Y2WN4 (Fddd)

Y2WN4 was built from La2WN4 (Fddd; itself a constructed crystal) by replacing La by Y.

Method
The geometry is from r2SCAN (our DFT code, 500 eV cutoff) under symmetry constraints. Single-point runs followed with G0W0@HSE06 (VASP). Values from PBEsol (our DFT code) follow a separate relaxation.

Computing times, on virtual CPUs of a shared AMD EPYC server
Method | k-points | One run
r2SCAN (our DFT code) | 5×5×5 | 66 s on 1 CPU
PBEsol (our DFT code) | 5×5×5 | 37 s on 1 CPU
r2SCAN+D3(BJ) (our DFT code) | 5×5×5 | 40 s on 1 CPU
TASK (VASP) | 5×5×5 | not given
HSE06 (our DFT code) | 3×3×3 | 66 s on 1 CPU
DSH (our DFT code) | 3×3×3 | 92 s on 1 CPU
G0W0@HSE06 (VASP) | 2×2×2 | not given
evGW@r2SCAN (VASP) | 2×2×2 | not given
One run is the wall time to compute the 14-atom cell from scratch, at fixed geometry with those k-points, plus any analysis of its bands, orbitals and charges, which differs between methods. One run of DSH (our DFT code) leaves out the run for its permittivity.

The G0W0@HSE06 gap is rough, as its basis and k-mesh aren't fully converged. Spin-orbit coupling is left out of the properties listed below, though the crystal holds W.

Structure
The crystal is orthorhombic (Fddd). Its primitive cell in POSCAR format:
Y2WN4
1.0
0 5.1755 6.1996
3.2512 0 6.1996
3.2512 5.1755 0
N Y W
8 4 2
Direct
0.2968 0.8548 0.4683
0.9532 0.3952 0.7817
0.8548 0.2968 0.38
0.3952 0.9532 0.87
0.38 0.4683 0.8548
0.87 0.7817 0.3952
0.4683 0.38 0.2968
0.7817 0.87 0.9532
0.058 0.442 0.058
0.192 0.808 0.192
0.442 0.058 0.442
0.808 0.192 0.808
0.75 0.75 0.75
0.5 0.5 0.5

Stability
At 0 K, r2SCAN finds no imaginary vibration at the zone centre.

Properties
Property | r2SCAN | G0W0@HSE06 | PBEsol
Band gap (eV) | 1.57 | 2.33 | 1.07
Formation energy (eV/atom) | −1.450 | n/a | −1.312
Volume per atom (Å³) | 14.90 | n/a | 14.59
Mean static permittivity | 17.9 | n/a | n/a
Bulk modulus (GPa) | n/a | n/a | 140

In r2SCAN the gap is direct; the valence edge is mainly N p; the conduction edge is mainly Y d and W d. evGW@r2SCAN tends to overestimate gaps. The self-consistent evGW@r2SCAN in the program VASP gives a band gap of 2.26 eV. Local-orbital vdW-DF2 in the program SIESTA disagrees on the volume per atom, giving 15.96 Å³.